Relaxed structures from a DFT study of Ta(NH3)F5 adsorbed on N-terminated ε-TaN(10-11)

They can include metastable forms and reference structures, such as a clean host or a free molecule. Learned potentials proposed many of the starting structures, and made any amorphous part.

A slab (F5H3N49Ta49), relaxed in rev-vdW-DF2 with the first 56 atoms held:
106
Lattice="10.7408 0 0 0 10.4199 0 0 0 27.5" pbc="T T F"
N 3.712 1.023 6
N 9.083 3.628 6
N 3.712 6.233 6
N 9.083 8.838 6
Ta 5.541 0 6.553
Ta 0.17 2.605 6.553
Ta 5.541 5.21 6.553
Ta 0.17 7.815 6.553
Ta 2.224 0 6.961
N 7.594 0.559 6.961
Ta 7.594 2.605 6.961
N 2.224 3.164 6.961
Ta 2.224 5.21 6.961
N 7.594 5.769 6.961
Ta 7.594 7.815 6.961
N 2.224 8.374 6.961
Ta 9.648 0 7.369
Ta 4.277 2.605 7.369
Ta 9.648 5.21 7.369
Ta 4.277 7.815 7.369
N 0.735 1.023 7.922
N 6.106 3.628 7.922
N 0.735 6.233 7.922
N 6.106 8.838 7.922
N 5.292 1.023 8.447
N 10.662 3.628 8.447
N 5.292 6.233 8.447
N 10.662 8.838 8.447
Ta 7.12 0 9
Ta 1.75 2.605 9
Ta 7.12 5.21 9
Ta 1.75 7.815 9
Ta 3.803 0 9.408
N 9.174 0.559 9.408
Ta 9.174 2.605 9.408
N 3.803 3.164 9.408
Ta 3.803 5.21 9.408
N 9.174 5.769 9.408
Ta 9.174 7.815 9.408
N 3.803 8.374 9.408
Ta 0.486 0 9.816
Ta 5.857 2.605 9.816
Ta 0.486 5.21 9.816
Ta 5.857 7.815 9.816
N 2.315 1.023 10.369
N 7.685 3.628 10.369
N 2.315 6.233 10.369
N 7.685 8.838 10.369
N 6.872 1.023 10.894
N 1.501 3.628 10.894
N 6.872 6.233 10.894
N 1.501 8.838 10.894
Ta 8.7 0 11.447
Ta 3.33 2.605 11.447
Ta 8.7 5.21 11.447
Ta 3.33 7.815 11.447
Ta 5.385 5.205 11.847
N 0.004 5.757 11.847
Ta 5.397 10.401 11.848
N 0.014 0.558 11.854
Ta 0.023 2.598 11.86
N 5.379 3.164 11.853
Ta 0.024 7.798 11.853
N 5.387 8.359 11.861
Ta 2.074 0.007 12.259
Ta 7.435 2.611 12.255
Ta 2.061 5.2 12.274
Ta 7.434 7.805 12.275
N 3.914 1.016 12.783
N 9.278 3.63 12.81
N 3.897 6.232 12.798
N 9.273 8.839 12.79
N 8.418 1.008 13.329
N 3.038 3.589 13.348
N 3.058 8.833 13.318
N 8.418 6.2 13.446
Ta 10.349 0.015 13.927
Ta 4.965 2.615 13.924
Ta 10.352 5.199 13.876
Ta 4.977 7.819 13.934
Ta 1.539 7.829 14.238
Ta 6.876 0.004 14.266
N 1.642 0.61 14.313
Ta 1.494 2.605 14.294
N 6.971 3.171 14.268
N 1.608 5.794 14.341
N 6.994 8.411 14.324
Ta 6.871 5.164 14.364
Ta 3.726 0.045 14.598
Ta 9.043 2.58 14.62
Ta 3.738 5.238 14.599
Ta 9.057 7.945 14.606
N 0.058 8.795 15.133
N 5.378 0.974 15.154
N 5.339 6.192 15.184
N 0.03 3.619 15.348
F 9.894 6.265 15.791
F 7.708 5.168 16.406
H 1.487 5.413 16.548
F 8.488 2.723 16.617
Ta 9.638 4.423 16.908
N 0.948 5.222 17.409
H 1.448 4.518 17.96
H 0.872 6.078 17.967
F 10.227 3.2 18.227
F 9.278 5.713 18.29

A slab (F5H3N49Ta49), relaxed in rev-vdW-DF2 with the first 56 atoms held:
106
Lattice="10.7408 0 0 0 10.4199 0 0 0 27.5" pbc="T T F"
N 3.712 1.023 6
N 9.083 3.628 6
N 3.712 6.233 6
N 9.083 8.838 6
Ta 5.541 0 6.553
Ta 0.17 2.605 6.553
Ta 5.541 5.21 6.553
Ta 0.17 7.815 6.553
Ta 2.224 0 6.961
N 7.594 0.559 6.961
Ta 7.594 2.605 6.961
N 2.224 3.164 6.961
Ta 2.224 5.21 6.961
N 7.594 5.769 6.961
Ta 7.594 7.815 6.961
N 2.224 8.374 6.961
Ta 9.648 0 7.369
Ta 4.277 2.605 7.369
Ta 9.648 5.21 7.369
Ta 4.277 7.815 7.369
N 0.735 1.023 7.922
N 6.106 3.628 7.922
N 0.735 6.233 7.922
N 6.106 8.838 7.922
N 5.292 1.023 8.447
N 10.662 3.628 8.447
N 5.292 6.233 8.447
N 10.662 8.838 8.447
Ta 7.12 0 9
Ta 1.75 2.605 9
Ta 7.12 5.21 9
Ta 1.75 7.815 9
Ta 3.803 0 9.408
N 9.174 0.559 9.408
Ta 9.174 2.605 9.408
N 3.803 3.164 9.408
Ta 3.803 5.21 9.408
N 9.174 5.769 9.408
Ta 9.174 7.815 9.408
N 3.803 8.374 9.408
Ta 0.486 0 9.816
Ta 5.857 2.605 9.816
Ta 0.486 5.21 9.816
Ta 5.857 7.815 9.816
N 2.315 1.023 10.369
N 7.685 3.628 10.369
N 2.315 6.233 10.369
N 7.685 8.838 10.369
N 6.872 1.023 10.894
N 1.501 3.628 10.894
N 6.872 6.233 10.894
N 1.501 8.838 10.894
Ta 8.7 0 11.447
Ta 3.33 2.605 11.447
Ta 8.7 5.21 11.447
Ta 3.33 7.815 11.447
N 0.008 0.568 11.82
Ta 5.394 5.197 11.848
Ta 5.388 10.412 11.837
Ta 0.014 2.6 11.857
N 5.392 3.156 11.861
N 0.014 5.767 11.859
Ta 0.018 7.81 11.859
N 5.379 8.373 11.853
Ta 7.455 2.612 12.286
Ta 2.072 5.211 12.259
Ta 7.439 7.813 12.264
Ta 2.061 10.412 12.26
N 3.905 1.017 12.788
N 9.27 3.633 12.822
N 3.905 6.229 12.785
N 9.268 8.832 12.805
N 3.055 3.609 13.332
N 3.031 8.799 13.343
N 8.393 0.991 13.374
N 8.428 6.212 13.368
Ta 10.321 0.018 13.874
Ta 5.003 2.608 13.944
Ta 10.375 5.212 13.927
Ta 4.965 7.834 13.921
N 1.631 0.573 14.292
Ta 1.527 2.58 14.25
N 7.012 3.214 14.314
Ta 6.845 5.209 14.26
N 1.638 5.836 14.308
Ta 1.456 7.846 14.289
N 6.978 8.378 14.281
Ta 6.895 10.378 14.37
Ta 3.72 0.038 14.596
Ta 3.719 5.249 14.591
Ta 9.047 7.835 14.649
Ta 9.137 2.554 14.723
N 0.058 3.574 15.124
N 5.321 0.991 15.164
N 5.36 6.187 15.152
N 0.004 8.919 15.279
F 7.496 10.359 16.374
F 8.821 1.972 16.59
F 8.664 8.171 16.651
Ta 9.587 10.135 16.708
F 0.383 0.737 17.165
H 1.076 8.798 17.752
H 10.527 7.762 17.937
N 0.086 8.738 18.007
F 8.877 0.011 18.48
H 10.705 9.057 18.974

A slab (F5H3N49Ta49), relaxed in rev-vdW-DF2 with the first 56 atoms held:
106
Lattice="10.7408 0 0 0 10.4199 0 0 0 27.5" pbc="T T F"
N 3.712 1.023 6
N 9.083 3.628 6
N 3.712 6.233 6
N 9.083 8.838 6
Ta 5.541 0 6.553
Ta 0.17 2.605 6.553
Ta 5.541 5.21 6.553
Ta 0.17 7.815 6.553
Ta 2.224 0 6.961
N 7.594 0.559 6.961
Ta 7.594 2.605 6.961
N 2.224 3.164 6.961
Ta 2.224 5.21 6.961
N 7.594 5.769 6.961
Ta 7.594 7.815 6.961
N 2.224 8.374 6.961
Ta 9.648 0 7.369
Ta 4.277 2.605 7.369
Ta 9.648 5.21 7.369
Ta 4.277 7.815 7.369
N 0.735 1.023 7.922
N 6.106 3.628 7.922
N 0.735 6.233 7.922
N 6.106 8.838 7.922
N 5.292 1.023 8.447
N 10.662 3.628 8.447
N 5.292 6.233 8.447
N 10.662 8.838 8.447
Ta 7.12 0 9
Ta 1.75 2.605 9
Ta 7.12 5.21 9
Ta 1.75 7.815 9
Ta 3.803 0 9.408
N 9.174 0.559 9.408
Ta 9.174 2.605 9.408
N 3.803 3.164 9.408
Ta 3.803 5.21 9.408
N 9.174 5.769 9.408
Ta 9.174 7.815 9.408
N 3.803 8.374 9.408
Ta 0.486 0 9.816
Ta 5.857 2.605 9.816
Ta 0.486 5.21 9.816
Ta 5.857 7.815 9.816
N 2.315 1.023 10.369
N 7.685 3.628 10.369
N 2.315 6.233 10.369
N 7.685 8.838 10.369
N 6.872 1.023 10.894
N 1.501 3.628 10.894
N 6.872 6.233 10.894
N 1.501 8.838 10.894
Ta 8.7 0 11.447
Ta 3.33 2.605 11.447
Ta 8.7 5.21 11.447
Ta 3.33 7.815 11.447
N 5.373 3.154 11.85
Ta 0.026 7.796 11.85
N 0.008 0.55 11.857
Ta 0.02 2.591 11.858
Ta 5.393 5.195 11.853
N 0.014 5.754 11.859
N 5.381 8.371 11.853
Ta 5.392 10.412 11.863
Ta 2.067 0.003 12.262
Ta 7.431 2.599 12.267
Ta 2.064 5.203 12.271
Ta 7.441 7.817 12.26
N 3.905 1.026 12.813
N 9.27 3.623 12.803
N 3.9 6.233 12.789
N 9.281 8.829 12.786
N 8.411 0.992 13.349
N 8.421 6.223 13.319
N 3.05 8.826 13.34
N 3.045 3.599 13.427
Ta 10.333 0.005 13.93
Ta 4.974 2.593 13.884
Ta 10.341 5.219 13.932
Ta 4.976 7.817 13.927
Ta 6.907 5.218 14.249
N 1.599 0.57 14.291
Ta 1.471 2.574 14.278
N 6.973 3.192 14.309
N 1.618 5.797 14.326
Ta 1.507 7.81 14.268
N 7.008 8.402 14.316
Ta 6.886 10.395 14.275
Ta 9.075 2.651 14.613
Ta 3.686 5.328 14.602
Ta 9.097 7.852 14.598
Ta 3.67 10.401 14.639
N 5.418 6.184 15.145
N 10.728 3.575 15.167
N 0.009 8.783 15.153
N 5.42 0.99 15.3
F 4.531 3.655 15.821
F 3.41 0.046 16.664
Ta 4.59 1.813 16.994
F 2.741 2.436 17.122
F 6.401 2.453 17.246
H 4.977 4.366 18.217
F 4.847 0.766 18.541
N 4.557 3.514 18.602
H 3.611 3.73 18.928
H 5.131 3.221 19.396

A slab (F5H3N49Ta49), relaxed in rev-vdW-DF2 with the first 56 atoms held:
106
Lattice="10.7408 0 0 0 10.4199 0 0 0 27.5" pbc="T T F"
N 3.712 1.023 6
N 9.083 3.628 6
N 3.712 6.233 6
N 9.083 8.838 6
Ta 5.541 0 6.553
Ta 0.17 2.605 6.553
Ta 5.541 5.21 6.553
Ta 0.17 7.815 6.553
Ta 2.224 0 6.961
N 7.594 0.559 6.961
Ta 7.594 2.605 6.961
N 2.224 3.164 6.961
Ta 2.224 5.21 6.961
N 7.594 5.769 6.961
Ta 7.594 7.815 6.961
N 2.224 8.374 6.961
Ta 9.648 0 7.369
Ta 4.277 2.605 7.369
Ta 9.648 5.21 7.369
Ta 4.277 7.815 7.369
N 0.735 1.023 7.922
N 6.106 3.628 7.922
N 0.735 6.233 7.922
N 6.106 8.838 7.922
N 5.292 1.023 8.447
N 10.662 3.628 8.447
N 5.292 6.233 8.447
N 10.662 8.838 8.447
Ta 7.12 0 9
Ta 1.75 2.605 9
Ta 7.12 5.21 9
Ta 1.75 7.815 9
Ta 3.803 0 9.408
N 9.174 0.559 9.408
Ta 9.174 2.605 9.408
N 3.803 3.164 9.408
Ta 3.803 5.21 9.408
N 9.174 5.769 9.408
Ta 9.174 7.815 9.408
N 3.803 8.374 9.408
Ta 0.486 0 9.816
Ta 5.857 2.605 9.816
Ta 0.486 5.21 9.816
Ta 5.857 7.815 9.816
N 2.315 1.023 10.369
N 7.685 3.628 10.369
N 2.315 6.233 10.369
N 7.685 8.838 10.369
N 6.872 1.023 10.894
N 1.501 3.628 10.894
N 6.872 6.233 10.894
N 1.501 8.838 10.894
Ta 8.7 0 11.447
Ta 3.33 2.605 11.447
Ta 8.7 5.21 11.447
Ta 3.33 7.815 11.447
Ta 5.399 10.398 11.847
N 0.005 0.554 11.86
Ta 0.026 2.597 11.874
N 5.381 3.152 11.856
Ta 5.384 5.192 11.851
N 0.004 5.762 11.856
Ta 0.021 7.803 11.855
N 5.386 8.357 11.859
Ta 7.441 2.607 12.267
Ta 2.051 5.206 12.276
Ta 7.438 7.815 12.267
Ta 2.069 10.418 12.251
N 3.915 1.011 12.779
N 9.279 3.639 12.806
N 3.892 6.227 12.801
N 9.268 8.845 12.796
N 3.026 3.587 13.345
N 3.058 8.824 13.309
N 8.425 1.016 13.362
N 8.404 6.205 13.408
Ta 10.344 0.01 13.94
Ta 4.956 2.611 13.933
Ta 10.332 5.213 13.908
Ta 4.969 7.826 13.931
Ta 6.818 5.183 14.236
N 1.65 0.527 14.269
Ta 1.572 2.535 14.322
N 6.965 3.179 14.288
N 1.601 5.814 14.333
Ta 1.531 7.838 14.255
N 6.988 8.404 14.317
Ta 6.863 10.414 14.266
Ta 3.721 0.028 14.587
Ta 9.037 2.599 14.63
Ta 3.705 5.253 14.606
Ta 9.049 7.907 14.619
N 0.034 8.789 15.14
N 5.369 0.967 15.155
N 5.361 6.18 15.163
N 0.019 3.682 15.257
F 9.661 6.295 15.814
F 1.671 1.85 16.55
F 8.727 2.755 16.686
Ta 0.08 2.907 17.078
H 9.615 5.352 17.48
F 1.469 4.029 17.77
N 9.731 4.58 18.158
F 10.35 1.672 18.456
H 8.8 4.308 18.486
H 10.281 4.938 18.944

A slab (F5H3N49Ta49), relaxed in rev-vdW-DF2 with the first 56 atoms held:
106
Lattice="10.7408 0 0 0 10.4199 0 0 0 27.5" pbc="T T F"
N 3.712 1.023 6
N 9.083 3.628 6
N 3.712 6.233 6
N 9.083 8.838 6
Ta 5.541 0 6.553
Ta 0.17 2.605 6.553
Ta 5.541 5.21 6.553
Ta 0.17 7.815 6.553
Ta 2.224 0 6.961
N 7.594 0.559 6.961
Ta 7.594 2.605 6.961
N 2.224 3.164 6.961
Ta 2.224 5.21 6.961
N 7.594 5.769 6.961
Ta 7.594 7.815 6.961
N 2.224 8.374 6.961
Ta 9.648 0 7.369
Ta 4.277 2.605 7.369
Ta 9.648 5.21 7.369
Ta 4.277 7.815 7.369
N 0.735 1.023 7.922
N 6.106 3.628 7.922
N 0.735 6.233 7.922
N 6.106 8.838 7.922
N 5.292 1.023 8.447
N 10.662 3.628 8.447
N 5.292 6.233 8.447
N 10.662 8.838 8.447
Ta 7.12 0 9
Ta 1.75 2.605 9
Ta 7.12 5.21 9
Ta 1.75 7.815 9
Ta 3.803 0 9.408
N 9.174 0.559 9.408
Ta 9.174 2.605 9.408
N 3.803 3.164 9.408
Ta 3.803 5.21 9.408
N 9.174 5.769 9.408
Ta 9.174 7.815 9.408
N 3.803 8.374 9.408
Ta 0.486 0 9.816
Ta 5.857 2.605 9.816
Ta 0.486 5.21 9.816
Ta 5.857 7.815 9.816
N 2.315 1.023 10.369
N 7.685 3.628 10.369
N 2.315 6.233 10.369
N 7.685 8.838 10.369
N 6.872 1.023 10.894
N 1.501 3.628 10.894
N 6.872 6.233 10.894
N 1.501 8.838 10.894
Ta 8.7 0 11.447
Ta 3.33 2.605 11.447
Ta 8.7 5.21 11.447
Ta 3.33 7.815 11.447
N 0.009 0.564 11.842
Ta 0.018 2.607 11.846
N 5.382 3.152 11.834
N 0.028 5.772 11.84
Ta 5.393 10.4 11.849
Ta 5.389 5.195 11.852
Ta 0.025 7.807 11.857
N 5.376 8.361 11.858
Ta 7.437 2.596 12.262
Ta 2.078 5.196 12.305
Ta 7.43 7.821 12.262
Ta 2.066 10.415 12.27
N 3.904 1.012 12.785
N 9.262 3.641 12.785
N 3.903 6.218 12.827
N 9.266 8.842 12.791
N 8.41 6.232 13.327
N 8.428 1.014 13.351
N 3.081 3.574 13.365
N 3.006 8.792 13.352
Ta 10.354 0.044 13.919
Ta 5.011 2.609 13.891
Ta 10.299 5.284 13.876
Ta 4.989 7.828 13.935
Ta 6.874 5.181 14.238
Ta 6.861 0.014 14.264
N 1.652 0.602 14.315
Ta 1.482 2.579 14.281
N 7.02 3.162 14.329
N 7.004 8.426 14.311
N 1.625 5.749 14.395
Ta 1.492 7.829 14.383
Ta 3.747 0.002 14.582
Ta 9.114 2.692 14.579
Ta 9.089 7.873 14.585
Ta 3.764 5.208 14.715
N 5.436 6.194 15.131
N 10.687 8.883 15.136
N 5.363 0.993 15.156
N 10.728 3.733 15.269
F 2.521 3.512 15.868
F 1.338 7.21 16.442
Ta 0.987 5.137 16.516
F 3.161 5.571 16.655
F 10.057 5.69 17.279
F 0.915 3.652 17.752
H 1.749 6.926 18.644
N 1.547 5.924 18.651
H 2.361 5.42 19.011
H 0.751 5.742 19.267

A slab (F5H3N49Ta49), relaxed in rev-vdW-DF2 with the first 56 atoms held:
106
Lattice="10.7408 0 0 0 10.4199 0 0 0 27.5" pbc="T T F"
N 3.712 1.023 6
N 9.083 3.628 6
N 3.712 6.233 6
N 9.083 8.838 6
Ta 5.541 0 6.553
Ta 0.17 2.605 6.553
Ta 5.541 5.21 6.553
Ta 0.17 7.815 6.553
Ta 2.224 0 6.961
N 7.594 0.559 6.961
Ta 7.594 2.605 6.961
N 2.224 3.164 6.961
Ta 2.224 5.21 6.961
N 7.594 5.769 6.961
Ta 7.594 7.815 6.961
N 2.224 8.374 6.961
Ta 9.648 0 7.369
Ta 4.277 2.605 7.369
Ta 9.648 5.21 7.369
Ta 4.277 7.815 7.369
N 0.735 1.023 7.922
N 6.106 3.628 7.922
N 0.735 6.233 7.922
N 6.106 8.838 7.922
N 5.292 1.023 8.447
N 10.662 3.628 8.447
N 5.292 6.233 8.447
N 10.662 8.838 8.447
Ta 7.12 0 9
Ta 1.75 2.605 9
Ta 7.12 5.21 9
Ta 1.75 7.815 9
Ta 3.803 0 9.408
N 9.174 0.559 9.408
Ta 9.174 2.605 9.408
N 3.803 3.164 9.408
Ta 3.803 5.21 9.408
N 9.174 5.769 9.408
Ta 9.174 7.815 9.408
N 3.803 8.374 9.408
Ta 0.486 0 9.816
Ta 5.857 2.605 9.816
Ta 0.486 5.21 9.816
Ta 5.857 7.815 9.816
N 2.315 1.023 10.369
N 7.685 3.628 10.369
N 2.315 6.233 10.369
N 7.685 8.838 10.369
N 6.872 1.023 10.894
N 1.501 3.628 10.894
N 6.872 6.233 10.894
N 1.501 8.838 10.894
Ta 8.7 0 11.447
Ta 3.33 2.605 11.447
Ta 8.7 5.21 11.447
Ta 3.33 7.815 11.447
Ta 0.014 7.811 11.848
Ta 5.4 10.394 11.845
N 0.016 0.558 11.857
Ta 0.028 2.597 11.858
N 5.384 3.152 11.851
Ta 5.38 5.196 11.857
N 0.006 5.769 11.858
N 5.386 8.354 11.861
Ta 2.077 0.001 12.254
Ta 7.442 2.603 12.268
Ta 2.057 5.208 12.284
Ta 7.433 7.812 12.263
N 3.922 1.009 12.781
N 9.294 3.635 12.811
N 3.878 6.219 12.823
N 9.261 8.85 12.791
N 8.431 1.021 13.333
N 3.048 3.591 13.334
N 3.063 8.82 13.306
N 8.398 6.203 13.403
Ta 10.345 0.017 13.933
Ta 4.981 2.592 13.928
Ta 10.327 5.222 13.911
Ta 4.973 7.798 13.93
Ta 6.798 5.17 14.243
Ta 1.507 7.864 14.234
Ta 6.886 0.01 14.269
N 1.668 0.516 14.291
N 7.005 3.166 14.331
N 1.564 5.853 14.313
N 6.979 8.409 14.309
Ta 1.59 2.57 14.37
Ta 3.718 0.026 14.592
Ta 9.113 2.635 14.6
Ta 9.026 7.917 14.612
Ta 3.65 5.161 14.692
N 5.353 6.16 15.144
N 0.013 8.791 15.143
N 5.375 0.956 15.159
N 0.005 3.671 15.262
F 9.543 6.315 15.82
F 1.611 2.008 16.501
F 3.002 5.312 16.659
Ta 1.389 3.997 16.868
H 10.63 6.326 17.282
H 1.441 6.705 17.749
N 0.728 5.968 17.762
F 10.551 3.498 17.852
F 2.428 3.533 18.385
H 0.474 5.779 18.737
